Relaxed structures from a DFT study of gaseous CoF(NH2); name: amidofluorocobalt

They can include metastable forms and fragments. An ion may have rearranged or come apart. Learned potentials proposed many of the starting structures.

The neutral form of CoF(NH2) (1 Co, 1 F, 2 H and 1 N atoms, quartet), relaxed in ωB97X-D3(BJ):
5
pbc="F F F"
Co -0.655 0.662 -0.249
F -2.039 1.753 -0.462
N 0.608 -0.552 0.169
H 0.694 -1.471 -0.242
H 1.393 -0.391 0.784

The cation of CoF(NH2) (1 Co, 1 F, 2 H and 1 N atoms, charge +1, quintet), relaxed in ωB97X-D3(BJ):
5
pbc="F F F"
Co -0.62 0.882 0.009
F -2.052 1.586 -0.577
N 0.636 -0.521 0.167
H 0.528 -1.424 -0.301
H 1.508 -0.523 0.702

The anion of CoF(NH2) (1 Co, 1 F, 2 H and 1 N atoms, charge -1, triplet), relaxed in ωB97X-D3(BJ):
5
pbc="F F F"
Co -0.712 0.599 -0.166
F -2.109 1.768 -0.39
N 0.727 -0.606 -0.109
H 0.525 -1.503 0.324
H 1.569 -0.258 0.341
